Relaxed structures: Pm-3m SrTiO3(110) on Fd-3m MgSc2S4(110)

4 cells of SrTiO3(110) on 1 of MgSc2S4(110), with [001] along [1-10]; the film is strained by −3.6% and −3.6% in the plane and +2.5% along its normal. The learned potential PET-MAD placed the film on the substrate, for up to three pairs of terminations. DFT then relaxed up to 6 Å on each side of the interface, with the rest of the substrate held and the rest of the film rigid, and the same atoms of each slab alone.

The interface (10 Mg, 84 O, 40 S, 20 Sc, 28 Sr and 28 Ti atoms), relaxed in r2SCAN+rVV10:
210
Lattice="7.5195 0 0 0 10.6342 0 0 0 53.76" pbc="T T F"
S 3.776 6.367 7.103
S 3.757 1.553 7.44
Sc 3.76 4.106 7.623
Mg 3.76 7.926 8.933
S 1.918 3.827 9.236
S 5.599 3.829 9.241
S 1.801 9.395 9.179
S 5.714 9.401 9.184
Sc 2.06 1.17 9.282
Sc 5.458 1.175 9.281
Mg -0.001 5.178 9.507
S 0.001 1.29 10.833
Sc 0 9.346 10.946
S 3.757 1.477 11.054
Sc 3.76 4.069 11.133
S 3.759 6.582 11.155
S 7.518 6.778 11.193
Mg 3.76 0 12.944
Mg 0 2.659 12.944
S 1.991 4.066 12.944
S 5.529 4.066 12.944
Sc 1.88 6.646 12.944
Sc 5.64 6.646 12.944
S 1.769 9.226 12.944
S 5.751 9.226 12.944
S 3.76 6.568 14.712
S 0 6.725 14.712
Sc 3.76 3.988 14.823
Sc 0 9.305 14.823
S 0 1.251 14.934
S 3.76 1.408 14.934
Sc 1.88 1.329 16.703
Sc 5.64 1.329 16.703
S 1.991 3.909 16.703
S 5.529 3.909 16.703
Mg 0 5.317 16.703
Mg 3.76 7.976 16.703
S 1.769 9.383 16.703
S 5.751 9.383 16.703
S 0 1.251 18.472
S 3.76 1.408 18.472
Sc 3.76 3.988 18.583
Sc 0 9.305 18.583
S 3.76 6.568 18.694
S 0 6.725 18.694
Mg 0.006 2.604 20.403
S 5.775 9.262 20.449
Mg 3.747 10.554 20.402
S 1.951 4.104 20.47
S 5.576 4.105 20.532
Sc 1.871 6.708 20.471
Sc 5.632 6.716 20.473
S 1.718 9.261 20.473
S 3.741 6.645 22.222
S 7.504 6.789 22.246
S 3.694 1.476 22.281
Sc 3.721 4.1 22.402
S 7.456 1.39 22.541
Sc 7.49 9.385 22.456
Mg 7.385 4.512 23.015
Sc 2.014 1.298 24.088
Sc 5.358 1.326 24.1
S 1.883 3.891 24.13
S 5.46 3.866 24.232
S 5.7 9.505 24.181
Mg 3.703 8.105 24.293
S 1.662 9.459 24.283
S 3.661 1.486 25.9
S 4.172 6.67 26.135
Sc 3.554 4.274 26.189
Sr 7.045 7.987 26.55
O 1.92 4.105 27.389
O 4.989 3.935 27.533
O 1.399 9.005 27.647
O 5.326 9.187 27.59
O 7.168 5.696 28.14
O 7.16 0.483 28.187
Sr 7.12 2.859 28.541
O 3.335 0.139 28.73
Ti 5.301 5.41 28.735
Sr 3.422 8.094 28.678
Ti 1.385 10.433 28.668
Ti 5.345 10.537 28.675
Ti 1.458 5.387 28.752
Sr 3.338 2.636 28.881
O 3.392 5.604 28.932
O 1.37 1.572 30.019
O 5.364 1.629 29.956
O 5.395 6.889 30.011
O 1.219 4.198 30.054
O 5.538 4.278 30.121
O 1.404 6.824 30.066
O 5.386 9.629 30.244
O 1.345 9.591 30.265
O 3.373 2.927 31.318
O 3.384 8.161 31.347
Sr 3.369 0.09 31.5
Ti 1.464 2.736 31.489
Ti 5.282 2.766 31.483
Sr 3.383 5.484 31.55
Ti 1.467 8.08 31.462
Ti 5.304 8.092 31.451
Sr 7.136 0.136 31.604
Sr 7.147 5.495 31.61
O 7.132 2.793 31.692
O 7.141 8.118 31.74
O 5.174 1.468 32.848
O 1.577 1.478 32.874
O 1.531 4.145 32.897
O 5.218 4.126 32.918
O 1.567 6.793 32.904
O 5.194 6.777 32.877
O 1.548 9.447 32.954
O 5.214 9.442 32.953
Ti 1.498 0.143 34.319
O 3.378 0.143 34.319
Ti 5.258 0.143 34.319
O 7.138 0.143 34.319
Sr 3.378 2.801 34.319
Sr 7.138 2.801 34.319
Ti 1.498 5.46 34.319
O 3.378 5.46 34.319
Ti 5.258 5.46 34.319
O 7.138 5.46 34.319
Sr 3.378 8.118 34.319
Sr 7.138 8.118 34.319
O 1.498 1.472 35.732
O 5.258 1.472 35.732
O 1.498 4.131 35.732
O 5.258 4.131 35.732
O 1.498 6.789 35.732
O 5.258 6.789 35.732
O 1.498 9.448 35.732
O 5.258 9.448 35.732
Sr 3.378 0.143 37.146
Sr 7.138 0.143 37.146
Ti 1.498 2.801 37.146
O 3.378 2.801 37.146
Ti 5.258 2.801 37.146
O 7.138 2.801 37.146
Sr 3.378 5.46 37.146
Sr 7.138 5.46 37.146
Ti 1.498 8.118 37.146
O 3.378 8.118 37.146
Ti 5.258 8.118 37.146
O 7.138 8.118 37.146
O 1.498 1.472 38.559
O 5.258 1.472 38.559
O 1.498 4.131 38.559
O 5.258 4.131 38.559
O 1.498 6.789 38.559
O 5.258 6.789 38.559
O 1.498 9.448 38.559
O 5.258 9.448 38.559
Ti 1.498 0.143 39.972
O 3.378 0.143 39.972
Ti 5.258 0.143 39.972
O 7.138 0.143 39.972
Sr 3.378 2.801 39.972
Sr 7.138 2.801 39.972
Ti 1.498 5.46 39.972
O 3.378 5.46 39.972
Ti 5.258 5.46 39.972
O 7.138 5.46 39.972
Sr 3.378 8.118 39.972
Sr 7.138 8.118 39.972
O 1.498 1.472 41.386
O 5.258 1.472 41.386
O 1.498 4.131 41.386
O 5.258 4.131 41.386
O 1.498 6.789 41.386
O 5.258 6.789 41.386
O 1.498 9.448 41.386
O 5.258 9.448 41.386
Sr 3.378 0.117 42.755
Sr 7.138 0.117 42.755
Ti 1.497 2.738 42.813
Ti 5.257 2.738 42.813
O 3.378 2.828 42.81
O 7.138 2.828 42.81
Sr 3.378 5.434 42.755
Sr 7.138 5.434 42.755
Ti 1.497 8.055 42.813
O 3.378 8.145 42.81
Ti 5.257 8.055 42.813
O 7.138 8.145 42.81
O 1.5 4.248 44.133
O 5.26 4.248 44.133
O 1.5 9.565 44.133
O 5.26 9.565 44.133
O 1.498 1.539 44.26
O 5.258 1.539 44.26
O 1.498 6.856 44.26
O 5.258 6.856 44.26
Sr 3.378 2.724 45.545
Sr 7.138 2.724 45.545
Sr 3.378 8.041 45.545
Sr 7.138 8.041 45.545
Ti 1.499 5.193 45.702
Ti 5.258 5.193 45.702
Ti 1.499 10.51 45.702
Ti 5.258 10.51 45.702
O 3.38 0.327 45.919
O 7.14 0.327 45.919
O 3.38 5.644 45.919
O 7.14 5.644 45.919
O 1.497 3.769 46.711
O 5.257 3.769 46.711
O 1.497 9.087 46.711
O 5.257 9.087 46.711

The strained slab of Pm-3m SrTiO3(110) alone (84 O, 28 Sr and 28 Ti atoms), relaxed in r2SCAN+rVV10:
140
Lattice="7.5195 0 0 0 10.6342 0 0 0 33.6" pbc="T T F"
O 1.491 3.817 7.248
O 5.25 3.817 7.248
O 1.49 9.134 7.248
O 5.251 9.134 7.248
O 3.371 0.371 8.038
O 7.13 0.374 8.034
O 3.371 5.69 8.036
O 7.13 5.689 8.036
Ti 1.491 5.241 8.247
Ti 5.25 5.241 8.247
Ti 1.49 10.558 8.247
Ti 5.251 10.558 8.247
Sr 3.371 2.769 8.396
Sr 7.13 2.77 8.397
Sr 3.371 8.087 8.396
Sr 7.13 8.086 8.397
O 1.491 1.58 9.676
O 5.251 1.58 9.676
O 1.491 6.897 9.676
O 5.25 6.897 9.676
O 1.491 4.293 9.824
O 5.25 4.293 9.824
O 1.488 9.61 9.824
O 5.253 9.61 9.824
Ti 1.49 2.776 11.13
Ti 5.25 2.776 11.13
O 3.37 2.869 11.13
O 7.13 2.869 11.13
Ti 1.491 8.093 11.13
Ti 5.25 8.093 11.13
O 3.37 8.188 11.129
O 7.13 8.184 11.132
Sr 3.37 0.158 11.184
Sr 7.13 0.157 11.186
Sr 3.37 5.475 11.185
Sr 7.13 5.475 11.185
O 1.491 1.49 12.533
O 5.25 1.49 12.533
O 1.492 6.807 12.533
O 5.249 6.807 12.533
O 1.49 4.143 12.59
O 5.25 4.143 12.59
O 1.49 9.46 12.59
O 5.25 9.46 12.59
Ti 1.49 0.158 13.97
O 3.37 0.158 13.97
Ti 5.25 0.158 13.97
O 7.13 0.158 13.97
Sr 3.37 2.816 13.97
Sr 7.13 2.816 13.97
Ti 1.49 5.475 13.97
O 3.37 5.475 13.97
Ti 5.25 5.475 13.97
O 7.13 5.475 13.97
Sr 3.37 8.133 13.97
Sr 7.13 8.133 13.97
O 1.49 1.487 15.383
O 5.25 1.487 15.383
O 1.49 4.145 15.383
O 5.25 4.145 15.383
O 1.49 6.804 15.383
O 5.25 6.804 15.383
O 1.49 9.463 15.383
O 5.25 9.463 15.383
Sr 3.37 0.158 16.797
Sr 7.13 0.158 16.797
Ti 1.49 2.816 16.797
O 3.37 2.816 16.797
Ti 5.25 2.816 16.797
O 7.13 2.816 16.797
Sr 3.37 5.475 16.797
Sr 7.13 5.475 16.797
Ti 1.49 8.133 16.797
O 3.37 8.133 16.797
Ti 5.25 8.133 16.797
O 7.13 8.133 16.797
O 1.49 1.487 18.21
O 5.25 1.487 18.21
O 1.49 4.145 18.21
O 5.25 4.145 18.21
O 1.49 6.804 18.21
O 5.25 6.804 18.21
O 1.49 9.463 18.21
O 5.25 9.463 18.21
Ti 1.49 0.158 19.623
O 3.37 0.158 19.623
Ti 5.25 0.158 19.623
O 7.13 0.158 19.623
Sr 3.37 2.816 19.623
Sr 7.13 2.816 19.623
Ti 1.49 5.475 19.623
O 3.37 5.475 19.623
Ti 5.25 5.475 19.623
O 7.13 5.475 19.623
Sr 3.37 8.133 19.623
Sr 7.13 8.133 19.623
O 1.49 1.487 21.037
O 5.25 1.487 21.037
O 1.49 4.145 21.037
O 5.25 4.145 21.037
O 1.49 6.804 21.037
O 5.25 6.804 21.037
O 1.49 9.463 21.037
O 5.25 9.463 21.037
Sr 3.37 0.132 22.405
Sr 7.13 0.132 22.405
Sr 3.37 5.449 22.405
Sr 7.13 5.449 22.405
Ti 1.489 2.753 22.463
O 3.37 2.843 22.461
Ti 5.249 2.753 22.463
O 7.13 2.843 22.461
Ti 1.489 8.07 22.463
Ti 5.249 8.07 22.463
O 3.37 8.16 22.461
O 7.13 8.16 22.461
O 1.492 4.263 23.784
O 5.252 4.263 23.784
O 1.492 9.58 23.784
O 5.252 9.58 23.784
O 1.49 1.553 23.911
O 5.25 1.553 23.911
O 1.49 6.871 23.911
O 5.25 6.871 23.911
Sr 3.37 2.738 25.196
Sr 7.13 2.738 25.196
Sr 3.37 8.055 25.196
Sr 7.13 8.055 25.196
Ti 1.491 5.207 25.353
Ti 5.25 5.207 25.353
Ti 1.491 10.524 25.353
Ti 5.25 10.524 25.353
O 3.372 0.342 25.569
O 7.132 0.342 25.569
O 3.372 5.659 25.569
O 7.132 5.659 25.569
O 1.49 3.784 26.362
O 5.249 3.784 26.362
O 1.49 9.101 26.362
O 5.249 9.101 26.362
